Relaxed point defects in InAl3P4 (Pmn21)

Each is one defect in a periodic cell, named by the atoms that it adds and removes. Nearby atoms may have rearranged, and its site needn't be the most stable one. Unless it was free, the lattice is the bulk crystal's, which may come from another functional.

Si in place of one P atom (Al24In8P31Si, charge +1, atomic moments summing to 0.9 μB), relaxed in HSE06:
64
Lattice="7.8752 6.8119 -6.4732 7.8752 -6.8119 -6.4732 -7.8752 6.8119 -6.4732" pbc="T T T"
P 7.871 5.703 -16.864
Al 5.913 4.535 -16.179
Al 9.831 4.536 -16.18
In 3.932 7.93 -16.17
P 7.874 1.302 -13.754
P 2.071 4.491 -13.849
P 5.807 4.495 -13.809
P 9.939 4.495 -13.811
P 2.061 11.297 -13.81
P 3.93 1.107 -13.614
P 11.817 1.108 -13.615
P 3.934 7.918 -13.62
Al 1.97 2.303 -12.973
Al 3.926 5.638 -12.967
Al 1.963 9.09 -12.965
Al 5.879 2.301 -12.939
Al 9.869 2.302 -12.939
In 7.873 5.691 -12.947
P 3.924 -1.275 -10.57
P 11.822 -1.274 -10.571
P -1.857 2.316 -10.588
P 1.856 2.32 -10.589
P 5.99 2.328 -10.571
P 9.755 2.325 -10.572
P 3.953 5.55 -10.581
P -1.884 9.128 -10.579
P 1.882 9.129 -10.581
P 7.876 -1.097 -10.396
Si 0 5.697 -10.449
P 7.874 5.721 -10.392
Al 5.912 -2.284 -9.741
Al 9.837 -2.287 -9.738
In 3.939 1.118 -9.696
Al 0.001 1.163 -9.693
Al 7.872 1.179 -9.726
Al 5.928 4.52 -9.702
Al 9.819 4.518 -9.703
In -3.95 7.944 -9.692
In 3.945 7.941 -9.693
Al -2.093 4.458 -9.64
Al 2.087 4.461 -9.635
Al 0 8.104 -9.622
P 5.796 -2.324 -7.38
P 7.873 1.278 -7.362
P 7.873 -5.533 -7.328
P -0.002 1.277 -7.327
P -2.085 4.484 -7.298
P 2.082 4.484 -7.294
P 5.812 4.485 -7.335
P 3.939 1.105 -7.147
Al 5.901 -4.509 -6.498
Al 3.944 -1.175 -6.494
In 7.869 -1.133 -6.528
Al -1.978 2.27 -6.467
Al 1.974 2.269 -6.468
Al 5.909 2.278 -6.49
Al -3.962 5.649 -6.465
Al 3.959 5.649 -6.465
In -0.002 5.697 -6.477
In 7.874 5.694 -6.476
P 3.917 -1.259 -4.108
P -1.874 2.319 -4.101
P 1.868 2.317 -4.102
Al -0.002 1.181 -3.228

Si in place of one P atom (Al24In8P31Si, atomic moments summing to 0.4 μB), loosely relaxed in HSE06:
64
Lattice="7.8752 6.8119 -6.4732 7.8752 -6.8119 -6.4732 -7.8752 6.8119 -6.4732" pbc="T T T"
P 7.872 5.728 -16.853
Al 5.918 4.535 -16.181
Al 9.831 4.545 -16.18
In 3.938 7.94 -16.171
P 7.873 1.293 -13.769
P 2.066 4.491 -13.843
P 5.817 4.495 -13.812
P 9.926 4.495 -13.811
P 2.047 11.305 -13.809
P 3.929 1.105 -13.613
P 11.811 1.105 -13.615
P 3.93 7.915 -13.614
Al 1.969 2.305 -12.961
Al 3.93 5.631 -12.965
Al 1.96 9.095 -12.965
Al 5.883 2.295 -12.943
Al 9.859 2.295 -12.939
In 7.871 5.706 -12.938
In -0.005 12.518 -12.939
P 3.919 -1.262 -10.569
P 11.826 -1.274 -10.571
P -1.888 2.343 -10.577
P 5.992 2.327 -10.572
P 9.749 2.324 -10.568
P 1.866 2.361 -10.578
P 3.997 5.548 -10.587
P -1.88 9.127 -10.58
P 1.889 9.145 -10.582
P 7.873 -1.102 -10.395
Si -0.014 5.676 -10.399
P 7.873 5.723 -10.38
Al 5.906 -2.275 -9.729
Al 9.839 -2.28 -9.731
In 3.925 1.141 -9.697
Al -0.008 1.211 -9.714
Al 7.87 1.175 -9.728
Al 5.937 4.531 -9.709
Al 9.811 4.53 -9.711
Al -2.054 4.556 -9.687
Al 2.056 4.572 -9.682
In -3.949 7.931 -9.699
In 3.946 7.935 -9.7
Al 0.015 8.074 -9.649
P 5.799 -2.321 -7.37
P 7.872 1.274 -7.361
P 7.87 -5.524 -7.334
P -0.006 1.29 -7.339
P -2.094 4.486 -7.311
P 2.081 4.49 -7.311
P 5.818 4.492 -7.334
P 3.935 1.106 -7.141
Al 5.894 -4.509 -6.486
Al 3.936 -1.181 -6.49
In 7.87 -1.134 -6.475
Al -1.985 2.283 -6.47
Al 1.973 2.284 -6.472
Al 5.909 2.281 -6.491
Al -3.96 5.639 -6.466
Al 3.949 5.641 -6.467
In -0.009 5.681 -6.484
P 3.876 -1.267 -4.113
P -1.878 2.33 -4.101
P 1.873 2.326 -4.102
Al -0.002 1.19 -3.236
